Relaxed crystal structures

LaPt4In6 (I-42m), relaxed in r2SCAN+rVV10:
{"group": "I-42m", "cell": {"a": 7.014, "c": 9.91}, "sites": [["La", "2a", 0, 0, 0], ["Pt", "8i", 0.182, 0.182, 0.4246], ["In", "4c", 0, 0.5, 0], ["In", "8i", 0.1711, 0.1711, 0.7033]]}

BaPtIn6 (P4/mmm), relaxed in r2SCAN+rVV10:
{"group": "P4/mmm", "cell": {"a": 4.761, "c": 9.183}, "sites": [["Ba", "1a", 0, 0, 0], ["Pt", "1b", 0, 0, 0.5], ["In", "2h", 0.5, 0.5, 0.1513], ["In", "4i", 0, 0.5, 0.3375]]}

La3PtSi3 (Imm2), relaxed in r2SCAN+rVV10:
{"group": "Imm2", "cell": {"a": 4.138, "b": 4.403, "c": 18.623}, "sites": [["La", "2a", 0, 0, 0], ["La", "2a", 0, 0, 0.3682], ["La", "2b", 0, 0.5, 0.6841], ["Pt", "2b", 0, 0.5, 0.2493], ["Si", "2a", 0, 0, 0.5465], ["Si", "2a", 0, 0, 0.8217], ["Si", "2b", 0, 0.5, 0.1218]]}

La3Cu2In3 (C2/m), relaxed in r2SCAN+rVV10:
{"group": "C2/m", "cell": {"a": 17.502, "b": 4.525, "c": 5.245, "beta": 101.58}, "sites": [["La", "2a", 0, 0, 0], ["La", "4i", 0.1558, 0, 0.5971], ["Cu", "4i", 0.2301, 0, 0.1335], ["In", "2d", 0, 0.5, 0.5], ["In", "4i", 0.3552, 0, 0.8999]]}

La3Cu2In3 (Cmcm), relaxed in r2SCAN+rVV10:
{"group": "Cmcm", "cell": {"a": 4.722, "b": 10.932, "c": 15.917}, "sites": [["La", "8f", 0, 0.4059, 0.1084], ["La", "4c", 0, 0.1229, 0.25], ["Cu", "8f", 0, 0.7024, 0.1003], ["In", "8f", 0, 0.1238, 0.038], ["In", "4c", 0, 0.8256, 0.25]]}

La3PtSi3 (Imm2), relaxed in r2SCAN+rVV10:
{"group": "Imm2", "cell": {"a": 4.054, "b": 4.416, "c": 18.725}, "sites": [["La", "2a", 0, 0, 0], ["La", "2a", 0, 0, 0.3645], ["La", "2b", 0, 0.5, 0.6841], ["Si", "2b", 0, 0.5, 0.2494], ["Si", "2a", 0, 0, 0.5491], ["Pt", "2a", 0, 0, 0.8284], ["Si", "2b", 0, 0.5, 0.122]]}
